Relaxed structures from a DFT study of these cases:
- a 2-atom Rh cluster on Ta(110)
- a single Rh adatom on Ta(110)
- a 3-atom Rh cluster on Ta(110)
- a 4-atom Rh cluster on Ta(110)
- a 5-atom Rh cluster on Ta(110)
- a 6-atom Rh cluster on Ta(110)

They can include metastable forms and reference structures, such as a clean host or a free molecule. Learned potentials proposed many of the starting structures, and made any amorphous part.

A slab (Rh3Ta96), relaxed in r2SCAN+rVV10 with the first 48 atoms held:
99
Lattice="11.4114 -8.0691 0 7.6076 10.7588 0 0 0 25.5" pbc="T T F"
Ta 7.608 -5.379 2
Ta 10.46 -5.379 2
Ta 3.804 -2.69 2
Ta 6.657 -2.69 2
Ta 9.51 -2.69 2
Ta 12.362 -2.69 2
Ta 0 0 2
Ta 2.853 0 2
Ta 5.706 0 2
Ta 8.559 0 2
Ta 11.411 0 2
Ta 14.264 0 2
Ta 1.902 2.69 2
Ta 4.755 2.69 2
Ta 7.608 2.69 2
Ta 10.46 2.69 2
Ta 13.313 2.69 2
Ta 16.166 2.69 2
Ta 3.804 5.379 2
Ta 6.657 5.379 2
Ta 9.51 5.379 2
Ta 12.362 5.379 2
Ta 5.706 8.069 2
Ta 8.559 8.069 2
Ta 9.51 -6.724 4.329
Ta 5.706 -4.035 4.329
Ta 8.559 -4.035 4.329
Ta 11.411 -4.035 4.329
Ta 1.902 -1.345 4.329
Ta 4.755 -1.345 4.329
Ta 7.608 -1.345 4.329
Ta 10.46 -1.345 4.329
Ta 13.313 -1.345 4.329
Ta 0.951 1.345 4.329
Ta 3.804 1.345 4.329
Ta 6.657 1.345 4.329
Ta 9.51 1.345 4.329
Ta 12.362 1.345 4.329
Ta 15.215 1.345 4.329
Ta 2.853 4.035 4.329
Ta 5.706 4.035 4.329
Ta 8.559 4.035 4.329
Ta 11.411 4.035 4.329
Ta 14.264 4.035 4.329
Ta 4.755 6.724 4.329
Ta 7.608 6.724 4.329
Ta 10.46 6.724 4.329
Ta 6.657 9.414 4.329
Ta 3.803 -2.69 6.621
Ta 6.661 -2.664 6.648
Ta 9.509 -2.701 6.649
Ta 12.358 -2.689 6.64
Ta 15.211 -2.688 6.635
Ta 2.851 0.002 6.619
Ta 5.718 0.03 6.633
Ta 8.56 -0.005 6.643
Ta 11.416 -0.001 6.635
Ta 14.268 0 6.641
Ta 17.117 0.012 6.649
Ta 4.767 2.719 6.605
Ta 7.608 2.69 6.639
Ta 10.447 2.661 6.605
Ta 6.654 5.385 6.645
Ta 9.497 5.351 6.633
Ta 12.364 5.378 6.619
Ta 8.554 8.044 6.649
Ta 7.603 -5.377 6.672
Ta 10.464 -5.387 6.668
Ta 13.309 -5.382 6.661
Ta 0.004 -0.003 6.672
Ta 13.317 2.693 6.661
Ta 16.162 2.698 6.667
Ta 9.507 -6.724 8.924
Ta 8.59 -4.068 8.909
Ta 5.729 -4.019 8.923
Ta 11.407 -4.022 8.889
Ta 14.238 -4.008 8.9
Ta 7.639 -1.37 8.902
Ta 16.156 -1.356 8.864
Ta 4.769 -1.301 8.915
Ta 10.47 -1.332 8.864
Ta 13.313 -1.345 8.881
Ta 6.695 1.336 8.891
Ta 9.518 1.349 8.869
Ta 12.388 1.317 8.899
Ta 15.217 1.335 8.888
Ta 3.824 1.399 8.87
Ta 18.034 1.379 8.91
Ta 5.698 4.031 8.87
Ta 8.52 4.044 8.892
Ta 11.391 3.98 8.869
Ta 7.575 6.749 8.903
Ta 10.446 6.682 8.915
Ta 9.485 9.402 8.923
Ta 0.968 1.341 8.981
Ta 14.245 4.041 8.98
Rh 3.792 -2.678 10.711
Rh 2.886 0.052 10.692
Rh 12.307 5.347 10.69

A slab (Rh3Ta96), relaxed in RPBE with the first 48 atoms held:
99
Lattice="11.5673 -8.1793 0 7.7115 10.9058 0 0 0 25.8483" pbc="T T F"
Ta 7.712 -5.453 2.027
Ta 10.603 -5.452 2.027
Ta 3.856 -2.727 2.027
Ta 6.748 -2.727 2.027
Ta 9.64 -2.727 2.027
Ta 12.531 -2.727 2.027
Ta 0 0 2.027
Ta 2.892 0 2.027
Ta 5.784 0 2.027
Ta 8.676 0 2.027
Ta 11.567 0 2.027
Ta 14.459 0 2.027
Ta 1.928 2.727 2.027
Ta 4.82 2.727 2.027
Ta 7.712 2.727 2.027
Ta 10.603 2.727 2.027
Ta 13.495 2.727 2.027
Ta 16.387 2.727 2.027
Ta 3.856 5.452 2.027
Ta 6.748 5.452 2.027
Ta 9.64 5.452 2.027
Ta 12.531 5.452 2.027
Ta 5.784 8.179 2.027
Ta 8.676 8.179 2.027
Ta 9.64 -6.816 4.388
Ta 5.784 -4.09 4.388
Ta 8.676 -4.09 4.388
Ta 11.567 -4.09 4.388
Ta 1.928 -1.363 4.388
Ta 4.82 -1.363 4.388
Ta 7.712 -1.363 4.388
Ta 10.603 -1.363 4.388
Ta 13.495 -1.363 4.388
Ta 0.964 1.363 4.388
Ta 3.856 1.363 4.388
Ta 6.748 1.363 4.388
Ta 9.64 1.363 4.388
Ta 12.531 1.363 4.388
Ta 15.423 1.363 4.388
Ta 2.892 4.09 4.388
Ta 5.784 4.09 4.388
Ta 8.676 4.09 4.388
Ta 11.567 4.09 4.388
Ta 14.459 4.09 4.388
Ta 4.82 6.816 4.388
Ta 7.712 6.816 4.388
Ta 10.603 6.816 4.388
Ta 6.748 9.542 4.388
Ta 3.856 -2.727 6.718
Ta 6.751 -2.703 6.737
Ta 9.64 -2.737 6.741
Ta 12.528 -2.727 6.733
Ta 15.419 -2.724 6.727
Ta 2.892 -0.001 6.713
Ta 5.794 0.028 6.723
Ta 8.678 -0.005 6.734
Ta 11.572 -0.002 6.727
Ta 14.462 0.001 6.733
Ta 17.351 0.01 6.741
Ta 7.712 2.726 6.729
Ta 10.591 2.7 6.697
Ta 4.832 2.753 6.698
Ta 9.629 5.425 6.723
Ta 6.746 5.458 6.734
Ta 12.532 5.453 6.713
Ta 8.672 8.156 6.737
Ta 10.608 -5.461 6.757
Ta 7.706 -5.45 6.762
Ta 0.006 -0.004 6.762
Ta 1.926 2.722 6.752
Ta 13.498 2.731 6.753
Ta 16.383 2.734 6.757
Ta 9.641 -6.816 9.026
Ta 5.805 -4.072 9.047
Ta 8.704 -4.12 9.015
Ta 11.566 -4.081 8.996
Ta 14.435 -4.064 9.004
Ta 7.738 -1.386 9.005
Ta 10.614 -1.354 8.977
Ta 13.495 -1.363 8.992
Ta 16.376 -1.373 8.977
Ta 4.829 -1.32 9.042
Ta 12.556 1.338 9.005
Ta 3.872 1.413 8.993
Ta 6.781 1.354 8.996
Ta 9.648 1.366 8.977
Ta 15.425 1.354 8.997
Ta 18.288 1.393 9.015
Ta 11.55 4.04 8.992
Ta 5.775 4.087 8.977
Ta 8.642 4.098 8.996
Ta 7.686 6.839 9.005
Ta 10.595 6.773 9.042
Ta 9.621 9.524 9.048
Ta 0.986 1.351 9.093
Ta 14.439 4.101 9.094
Rh 2.918 0.053 10.849
Rh 12.522 5.386 10.848
Rh 3.866 -2.733 10.873

A slab (Rh3Ta96), relaxed in PBEsol with the first 48 atoms held:
99
Lattice="11.3674 -8.038 0 7.5783 10.7173 0 0 0 25.4016" pbc="T T F"
Ta 7.579 -5.358 1.992
Ta 10.42 -5.358 1.992
Ta 3.789 -2.68 1.992
Ta 6.631 -2.68 1.992
Ta 9.473 -2.68 1.992
Ta 12.314 -2.68 1.992
Ta 0 0 1.992
Ta 2.842 0 1.992
Ta 5.684 0 1.992
Ta 8.526 0 1.992
Ta 11.367 0 1.992
Ta 14.209 0 1.992
Ta 1.895 2.68 1.992
Ta 4.737 2.68 1.992
Ta 7.579 2.68 1.992
Ta 10.42 2.68 1.992
Ta 13.262 2.68 1.992
Ta 16.104 2.68 1.992
Ta 3.789 5.358 1.992
Ta 6.631 5.358 1.992
Ta 9.473 5.358 1.992
Ta 12.314 5.358 1.992
Ta 5.684 8.038 1.992
Ta 8.526 8.038 1.992
Ta 9.473 -6.698 4.312
Ta 5.684 -4.019 4.312
Ta 8.526 -4.019 4.312
Ta 11.367 -4.019 4.312
Ta 1.895 -1.34 4.312
Ta 4.737 -1.34 4.312
Ta 7.579 -1.34 4.312
Ta 10.42 -1.34 4.312
Ta 13.262 -1.34 4.312
Ta 0.947 1.34 4.312
Ta 3.789 1.34 4.312
Ta 6.631 1.34 4.312
Ta 9.473 1.34 4.312
Ta 12.314 1.34 4.312
Ta 15.156 1.34 4.312
Ta 2.842 4.019 4.312
Ta 5.684 4.019 4.312
Ta 8.526 4.019 4.312
Ta 11.367 4.019 4.312
Ta 14.209 4.019 4.312
Ta 4.737 6.698 4.312
Ta 7.579 6.698 4.312
Ta 10.42 6.698 4.312
Ta 6.631 9.378 4.312
Ta 10.425 -5.367 6.64
Ta 13.256 -5.363 6.634
Ta 3.789 -2.679 6.598
Ta 6.636 -2.658 6.619
Ta 9.473 -2.691 6.621
Ta 12.311 -2.68 6.613
Ta 15.152 -2.678 6.608
Ta 0.003 0 6.645
Ta 2.838 0.001 6.595
Ta 5.694 0.025 6.604
Ta 8.527 -0.005 6.614
Ta 11.372 -0.002 6.608
Ta 14.212 0 6.613
Ta 17.05 0.011 6.621
Ta 4.748 2.705 6.582
Ta 7.579 2.679 6.61
Ta 10.409 2.654 6.583
Ta 13.268 2.684 6.634
Ta 16.099 2.688 6.639
Ta 9.462 5.334 6.605
Ta 6.629 5.364 6.614
Ta 12.318 5.358 6.595
Ta 15.154 5.359 6.645
Ta 8.52 8.016 6.619
Ta 11.367 -4.011 8.849
Ta 10.43 -1.333 8.825
Ta 13.262 -1.34 8.841
Ta 16.094 -1.347 8.825
Ta 6.664 1.332 8.845
Ta 9.479 1.339 8.828
Ta 15.156 1.333 8.848
Ta 3.807 1.391 8.84
Ta 5.678 4.02 8.828
Ta 8.493 4.027 8.845
Ta 11.35 3.968 8.84
Ta 9.472 -6.698 8.879
Ta 8.556 -4.051 8.865
Ta 5.708 -3.998 8.892
Ta 14.185 -3.995 8.855
Ta 7.607 -1.362 8.856
Ta 4.751 -1.294 8.885
Ta 0.968 1.329 8.948
Ta 12.339 1.316 8.855
Ta 17.966 1.372 8.865
Ta 14.187 4.031 8.947
Ta 7.548 6.721 8.856
Ta 10.405 6.654 8.885
Ta 9.447 9.358 8.892
Rh 3.781 -2.672 10.681
Rh 2.888 0.03 10.659
Rh 12.255 5.342 10.659

A slab (Rh4Ta96), relaxed in r2SCAN+rVV10 with the first 48 atoms held:
100
Lattice="11.4114 -8.0691 0 7.6076 10.7588 0 0 0 25.5" pbc="T T F"
Ta 7.608 -5.379 2
Ta 10.46 -5.379 2
Ta 3.804 -2.69 2
Ta 6.657 -2.69 2
Ta 9.51 -2.69 2
Ta 12.362 -2.69 2
Ta 0 0 2
Ta 2.853 0 2
Ta 5.706 0 2
Ta 8.559 0 2
Ta 11.411 0 2
Ta 14.264 0 2
Ta 1.902 2.69 2
Ta 4.755 2.69 2
Ta 7.608 2.69 2
Ta 10.46 2.69 2
Ta 13.313 2.69 2
Ta 16.166 2.69 2
Ta 3.804 5.379 2
Ta 6.657 5.379 2
Ta 9.51 5.379 2
Ta 12.362 5.379 2
Ta 5.706 8.069 2
Ta 8.559 8.069 2
Ta 9.51 -6.724 4.329
Ta 5.706 -4.035 4.329
Ta 8.559 -4.035 4.329
Ta 11.411 -4.035 4.329
Ta 1.902 -1.345 4.329
Ta 4.755 -1.345 4.329
Ta 7.608 -1.345 4.329
Ta 10.46 -1.345 4.329
Ta 13.313 -1.345 4.329
Ta 0.951 1.345 4.329
Ta 3.804 1.345 4.329
Ta 6.657 1.345 4.329
Ta 9.51 1.345 4.329
Ta 12.362 1.345 4.329
Ta 15.215 1.345 4.329
Ta 2.853 4.035 4.329
Ta 5.706 4.035 4.329
Ta 8.559 4.035 4.329
Ta 11.411 4.035 4.329
Ta 14.264 4.035 4.329
Ta 4.755 6.724 4.329
Ta 7.608 6.724 4.329
Ta 10.46 6.724 4.329
Ta 6.657 9.414 4.329
Ta 7.611 -5.381 6.62
Ta 3.831 -2.675 6.642
Ta 6.681 -2.672 6.626
Ta 9.529 -2.667 6.604
Ta 12.362 -2.69 6.642
Ta 2.845 -0.003 6.647
Ta 5.703 -0.004 6.645
Ta 8.562 0.005 6.645
Ta 11.419 0.004 6.648
Ta 1.902 2.69 6.642
Ta 4.735 2.668 6.604
Ta 7.583 2.672 6.626
Ta 10.433 2.675 6.641
Ta 6.653 5.382 6.62
Ta 9.509 5.383 6.624
Ta 12.363 5.376 6.624
Ta 10.461 -5.384 6.652
Ta 15.214 -2.685 6.652
Ta 14.277 -0.001 6.662
Ta 13.292 2.672 6.653
Ta 16.16 2.694 6.677
Ta 19.006 2.691 6.661
Ta 5.713 8.066 6.677
Ta 8.579 8.087 6.653
Ta 11.445 -4.061 8.899
Ta 5.746 -4.014 8.92
Ta 8.607 -3.996 8.878
Ta 14.231 -4.008 8.899
Ta 10.449 -1.361 8.863
Ta 1.871 -1.321 8.916
Ta 4.719 -1.33 8.903
Ta 7.583 -1.324 8.89
Ta 13.3 -1.342 8.885
Ta 0.964 1.342 8.884
Ta 6.682 1.325 8.891
Ta 9.545 1.332 8.903
Ta 12.394 1.323 8.916
Ta 15.238 1.329 8.925
Ta 3.815 1.361 8.863
Ta 18.046 1.364 8.925
Ta 5.657 3.996 8.878
Ta 8.515 4.014 8.92
Ta 11.39 4.001 8.925
Ta 14.267 4.011 8.927
Ta 7.604 6.748 8.927
Ta 10.48 6.758 8.925
Ta 9.502 -6.7 8.976
Ta 4.761 6.701 8.976
Rh 7.634 -5.323 10.7
Rh 6.617 5.331 10.702
Rh 9.513 5.37 10.722
Rh 12.344 5.392 10.722

A slab (Rh4Ta96), relaxed in r2SCAN+rVV10 with the first 48 atoms held:
100
Lattice="11.4114 -8.0691 0 7.6076 10.7588 0 0 0 25.5" pbc="T T F"
Ta 7.608 -5.379 2
Ta 10.46 -5.379 2
Ta 3.804 -2.69 2
Ta 6.657 -2.69 2
Ta 9.51 -2.69 2
Ta 12.362 -2.69 2
Ta 0 0 2
Ta 2.853 0 2
Ta 5.706 0 2
Ta 8.559 0 2
Ta 11.411 0 2
Ta 14.264 0 2
Ta 1.902 2.69 2
Ta 4.755 2.69 2
Ta 7.608 2.69 2
Ta 10.46 2.69 2
Ta 13.313 2.69 2
Ta 16.166 2.69 2
Ta 3.804 5.379 2
Ta 6.657 5.379 2
Ta 9.51 5.379 2
Ta 12.362 5.379 2
Ta 5.706 8.069 2
Ta 8.559 8.069 2
Ta 9.51 -6.724 4.329
Ta 5.706 -4.035 4.329
Ta 8.559 -4.035 4.329
Ta 11.411 -4.035 4.329
Ta 1.902 -1.345 4.329
Ta 4.755 -1.345 4.329
Ta 7.608 -1.345 4.329
Ta 10.46 -1.345 4.329
Ta 13.313 -1.345 4.329
Ta 0.951 1.345 4.329
Ta 3.804 1.345 4.329
Ta 6.657 1.345 4.329
Ta 9.51 1.345 4.329
Ta 12.362 1.345 4.329
Ta 15.215 1.345 4.329
Ta 2.853 4.035 4.329
Ta 5.706 4.035 4.329
Ta 8.559 4.035 4.329
Ta 11.411 4.035 4.329
Ta 14.264 4.035 4.329
Ta 4.755 6.724 4.329
Ta 7.608 6.724 4.329
Ta 10.46 6.724 4.329
Ta 6.657 9.414 4.329
Ta 13.312 -5.37 6.64
Ta 6.684 -2.666 6.625
Ta 9.522 -2.673 6.617
Ta 15.206 -2.69 6.639
Ta 2.855 0.005 6.633
Ta 5.704 0.001 6.632
Ta 8.557 0 6.639
Ta 11.401 -0.016 6.618
Ta 14.251 -0.007 6.649
Ta 4.749 2.694 6.625
Ta 7.605 2.69 6.632
Ta 10.446 2.656 6.624
Ta 16.157 2.698 6.631
Ta 6.652 5.376 6.633
Ta 12.365 5.378 6.639
Ta 10.463 -5.364 6.651
Ta 12.353 -2.683 6.66
Ta 0.003 -0.001 6.663
Ta 13.317 2.699 6.665
Ta 9.517 5.376 6.656
Ta 15.208 5.372 6.665
Ta 5.708 8.067 6.662
Ta 8.57 8.061 6.66
Ta 11.418 8.063 6.655
Ta 8.575 -4.018 8.905
Ta 11.398 -4.048 8.945
Ta 14.221 -4.004 8.892
Ta 5.686 -3.948 8.875
Ta 1.919 -1.312 8.899
Ta 4.711 -1.299 8.897
Ta 7.581 -1.303 8.901
Ta 10.447 -1.333 8.872
Ta 13.32 -1.326 8.945
Ta 6.66 1.34 8.867
Ta 12.352 1.328 8.907
Ta 15.359 1.26 8.886
Ta 1.024 1.359 8.895
Ta 3.826 1.361 8.866
Ta 9.457 1.355 8.9
Ta 17.245 3.933 8.891
Ta 5.7 4.011 8.868
Ta 11.322 4.025 8.876
Ta 8.497 4.058 8.897
Ta 4.764 6.654 8.895
Ta 7.58 6.695 8.9
Ta 10.399 6.77 8.938
Ta 6.784 9.327 8.932
Ta 14.275 4.025 9.184
Rh 12.336 5.397 10.621
Rh 13.904 1.761 10.749
Rh 8.671 -5.629 10.751
Rh 14.204 4.07 11.716

A slab (Rh4Ta96), relaxed in RPBE with the first 48 atoms held:
100
Lattice="11.5673 -8.1793 0 7.7115 10.9058 0 0 0 25.8483" pbc="T T F"
Ta 7.712 -5.453 2.027
Ta 10.603 -5.452 2.027
Ta 3.856 -2.727 2.027
Ta 6.748 -2.727 2.027
Ta 9.64 -2.727 2.027
Ta 12.531 -2.727 2.027
Ta 0 0 2.027
Ta 2.892 0 2.027
Ta 5.784 0 2.027
Ta 8.676 0 2.027
Ta 11.567 0 2.027
Ta 14.459 0 2.027
Ta 1.928 2.727 2.027
Ta 4.82 2.727 2.027
Ta 7.712 2.727 2.027
Ta 10.603 2.727 2.027
Ta 13.495 2.727 2.027
Ta 16.387 2.727 2.027
Ta 3.856 5.452 2.027
Ta 6.748 5.452 2.027
Ta 9.64 5.452 2.027
Ta 12.531 5.452 2.027
Ta 5.784 8.179 2.027
Ta 8.676 8.179 2.027
Ta 9.64 -6.816 4.388
Ta 5.784 -4.09 4.388
Ta 8.676 -4.09 4.388
Ta 11.567 -4.09 4.388
Ta 1.928 -1.363 4.388
Ta 4.82 -1.363 4.388
Ta 7.712 -1.363 4.388
Ta 10.603 -1.363 4.388
Ta 13.495 -1.363 4.388
Ta 0.964 1.363 4.388
Ta 3.856 1.363 4.388
Ta 6.748 1.363 4.388
Ta 9.64 1.363 4.388
Ta 12.531 1.363 4.388
Ta 15.423 1.363 4.388
Ta 2.892 4.09 4.388
Ta 5.784 4.09 4.388
Ta 8.676 4.09 4.388
Ta 11.567 4.09 4.388
Ta 14.459 4.09 4.388
Ta 4.82 6.816 4.388
Ta 7.712 6.816 4.388
Ta 10.603 6.816 4.388
Ta 6.748 9.542 4.388
Ta 7.713 -5.455 6.713
Ta 10.602 -5.457 6.745
Ta 3.883 -2.714 6.73
Ta 6.772 -2.71 6.717
Ta 9.659 -2.705 6.695
Ta 12.533 -2.727 6.733
Ta 2.884 -0.003 6.739
Ta 5.781 -0.005 6.735
Ta 8.678 0.005 6.735
Ta 11.575 0.003 6.739
Ta 1.927 2.727 6.733
Ta 4.8 2.705 6.695
Ta 7.687 2.71 6.717
Ta 10.576 2.714 6.73
Ta 13.474 2.711 6.741
Ta 12.531 5.45 6.719
Ta 3.857 5.457 6.745
Ta 6.747 5.455 6.713
Ta 9.64 5.456 6.719
Ta 8.697 8.195 6.741
Ta 14.472 -0.001 6.753
Ta 16.379 2.731 6.768
Ta 19.266 2.727 6.753
Ta 5.792 8.175 6.768
Ta 5.827 -4.073 9.045
Ta 8.72 -4.053 8.998
Ta 11.597 -4.114 9.006
Ta 14.429 -4.066 9.006
Ta 4.787 -1.355 9.005
Ta 10.592 -1.38 8.971
Ta 13.486 -1.361 8.993
Ta 7.689 -1.345 8.994
Ta 6.77 1.345 8.994
Ta 12.56 1.346 9.017
Ta 15.444 1.347 9.028
Ta 0.974 1.361 8.993
Ta 3.867 1.38 8.971
Ta 9.672 1.356 9.005
Ta 18.295 1.379 9.028
Ta 5.739 4.053 8.998
Ta 8.632 4.073 9.045
Ta 11.54 4.059 9.048
Ta 14.456 4.067 9.048
Ta 7.716 6.838 9.048
Ta 10.631 6.846 9.049
Ta 9.611 9.559 9.017
Ta 9.628 -6.792 9.091
Ta 4.832 6.792 9.09
Rh 7.779 -5.426 10.854
Rh 6.684 5.424 10.854
Rh 9.645 5.447 10.879
Rh 12.531 5.456 10.879

A slab (Rh4Ta96), relaxed in PBEsol with the first 48 atoms held:
100
Lattice="11.3674 -8.038 0 7.5783 10.7173 0 0 0 25.4016" pbc="T T F"
Ta 7.579 -5.358 1.992
Ta 10.42 -5.358 1.992
Ta 3.789 -2.68 1.992
Ta 6.631 -2.68 1.992
Ta 9.473 -2.68 1.992
Ta 12.314 -2.68 1.992
Ta 0 0 1.992
Ta 2.842 0 1.992
Ta 5.684 0 1.992
Ta 8.526 0 1.992
Ta 11.367 0 1.992
Ta 14.209 0 1.992
Ta 1.895 2.68 1.992
Ta 4.737 2.68 1.992
Ta 7.579 2.68 1.992
Ta 10.42 2.68 1.992
Ta 13.262 2.68 1.992
Ta 16.104 2.68 1.992
Ta 3.789 5.358 1.992
Ta 6.631 5.358 1.992
Ta 9.473 5.358 1.992
Ta 12.314 5.358 1.992
Ta 5.684 8.038 1.992
Ta 8.526 8.038 1.992
Ta 9.473 -6.698 4.312
Ta 5.684 -4.019 4.312
Ta 8.526 -4.019 4.312
Ta 11.367 -4.019 4.312
Ta 1.895 -1.34 4.312
Ta 4.737 -1.34 4.312
Ta 7.579 -1.34 4.312
Ta 10.42 -1.34 4.312
Ta 13.262 -1.34 4.312
Ta 0.947 1.34 4.312
Ta 3.789 1.34 4.312
Ta 6.631 1.34 4.312
Ta 9.473 1.34 4.312
Ta 12.314 1.34 4.312
Ta 15.156 1.34 4.312
Ta 2.842 4.019 4.312
Ta 5.684 4.019 4.312
Ta 8.526 4.019 4.312
Ta 11.367 4.019 4.312
Ta 14.209 4.019 4.312
Ta 4.737 6.698 4.312
Ta 7.579 6.698 4.312
Ta 10.42 6.698 4.312
Ta 6.631 9.378 4.312
Ta 10.418 -5.364 6.625
Ta 13.261 -5.358 6.613
Ta 3.815 -2.666 6.613
Ta 6.653 -2.664 6.599
Ta 9.492 -2.659 6.58
Ta 12.316 -2.68 6.613
Ta 15.158 -2.674 6.625
Ta 2.833 -0.002 6.618
Ta 5.681 -0.004 6.615
Ta 8.528 0.004 6.615
Ta 11.376 0.003 6.618
Ta 14.224 -0.001 6.633
Ta 4.718 2.659 6.58
Ta 7.556 2.664 6.599
Ta 10.394 2.666 6.613
Ta 13.242 2.662 6.623
Ta 16.097 2.683 6.649
Ta 18.931 2.68 6.633
Ta 6.629 5.363 6.597
Ta 9.472 5.362 6.6
Ta 12.315 5.355 6.6
Ta 15.159 5.355 6.597
Ta 5.691 8.034 6.649
Ta 8.545 8.056 6.623
Ta 8.572 -3.982 8.848
Ta 10.417 -1.352 8.822
Ta 7.558 -1.321 8.844
Ta 13.26 -1.337 8.842
Ta 0.949 1.337 8.841
Ta 6.651 1.321 8.844
Ta 3.792 1.352 8.822
Ta 5.637 3.982 8.847
Ta 9.452 -6.674 8.941
Ta 5.727 -3.996 8.891
Ta 11.396 -4.042 8.854
Ta 14.18 -3.996 8.853
Ta 1.864 -1.317 8.868
Ta 4.704 -1.327 8.857
Ta 9.505 1.327 8.857
Ta 12.345 1.318 8.868
Ta 15.18 1.321 8.88
Ta 17.974 1.359 8.879
Ta 8.482 3.996 8.891
Ta 11.338 3.985 8.895
Ta 14.2 3.991 8.897
Ta 4.757 6.674 8.941
Ta 7.588 6.727 8.896
Ta 10.45 6.733 8.896
Rh 7.582 -5.302 10.666
Rh 6.625 5.303 10.666
Rh 9.486 5.35 10.692
Rh 12.297 5.369 10.692

A slab (Rh5Ta96), relaxed in r2SCAN+rVV10 with the first 48 atoms held:
101
Lattice="11.4114 -8.0691 0 7.6076 10.7588 0 0 0 25.5" pbc="T T F"
Ta 7.608 -5.379 2
Ta 10.46 -5.379 2
Ta 3.804 -2.69 2
Ta 6.657 -2.69 2
Ta 9.51 -2.69 2
Ta 12.362 -2.69 2
Ta 0 0 2
Ta 2.853 0 2
Ta 5.706 0 2
Ta 8.559 0 2
Ta 11.411 0 2
Ta 14.264 0 2
Ta 1.902 2.69 2
Ta 4.755 2.69 2
Ta 7.608 2.69 2
Ta 10.46 2.69 2
Ta 13.313 2.69 2
Ta 16.166 2.69 2
Ta 3.804 5.379 2
Ta 6.657 5.379 2
Ta 9.51 5.379 2
Ta 12.362 5.379 2
Ta 5.706 8.069 2
Ta 8.559 8.069 2
Ta 9.51 -6.724 4.329
Ta 5.706 -4.035 4.329
Ta 8.559 -4.035 4.329
Ta 11.411 -4.035 4.329
Ta 1.902 -1.345 4.329
Ta 4.755 -1.345 4.329
Ta 7.608 -1.345 4.329
Ta 10.46 -1.345 4.329
Ta 13.313 -1.345 4.329
Ta 0.951 1.345 4.329
Ta 3.804 1.345 4.329
Ta 6.657 1.345 4.329
Ta 9.51 1.345 4.329
Ta 12.362 1.345 4.329
Ta 15.215 1.345 4.329
Ta 2.853 4.035 4.329
Ta 5.706 4.035 4.329
Ta 8.559 4.035 4.329
Ta 11.411 4.035 4.329
Ta 14.264 4.035 4.329
Ta 4.755 6.724 4.329
Ta 7.608 6.724 4.329
Ta 10.46 6.724 4.329
Ta 6.657 9.414 4.329
Ta 7.616 -5.345 6.646
Ta 3.801 -2.689 6.624
Ta 6.659 -2.658 6.637
Ta 9.504 -2.696 6.647
Ta 12.344 -2.717 6.609
Ta 2.849 0.003 6.615
Ta 5.717 0.028 6.624
Ta 8.559 0 6.649
Ta 11.401 -0.031 6.623
Ta 14.27 -0.005 6.612
Ta 4.776 2.715 6.609
Ta 7.615 2.696 6.648
Ta 10.46 2.656 6.635
Ta 13.319 2.686 6.625
Ta 9.503 5.342 6.646
Ta 12.364 5.377 6.627
Ta 10.463 -5.388 6.657
Ta 17.114 0.008 6.673
Ta 1.902 2.688 6.653
Ta 16.175 2.72 6.658
Ta 3.806 5.379 6.651
Ta 6.656 5.388 6.662
Ta 8.555 8.037 6.659
Ta 7.614 10.75 6.673
Ta 9.539 -6.727 8.93
Ta 8.586 -4.06 8.916
Ta 5.727 -3.998 8.931
Ta 11.404 -4.024 8.879
Ta 7.629 -1.379 8.904
Ta 13.305 -1.402 8.874
Ta 4.759 -1.291 8.926
Ta 10.44 -1.321 8.885
Ta 6.681 1.318 8.884
Ta 12.363 1.285 8.925
Ta 15.24 1.345 8.922
Ta 3.818 1.402 8.875
Ta 9.495 1.377 8.902
Ta 2.855 4.035 8.918
Ta 5.719 4.015 8.882
Ta 11.399 3.989 8.93
Ta 8.539 4.056 8.918
Ta 14.292 4.057 8.927
Ta 7.593 6.725 8.933
Ta 10.443 6.694 8.926
Ta 6.66 9.412 8.931
Ta 9.49 9.406 8.926
Ta 16.157 -1.354 8.976
Ta 0.969 1.347 8.968
Rh 14.275 -0.081 10.7
Rh 2.898 0.039 10.699
Rh 13.334 2.664 10.725
Rh 12.379 5.358 10.73
Rh 11.43 8.049 10.726
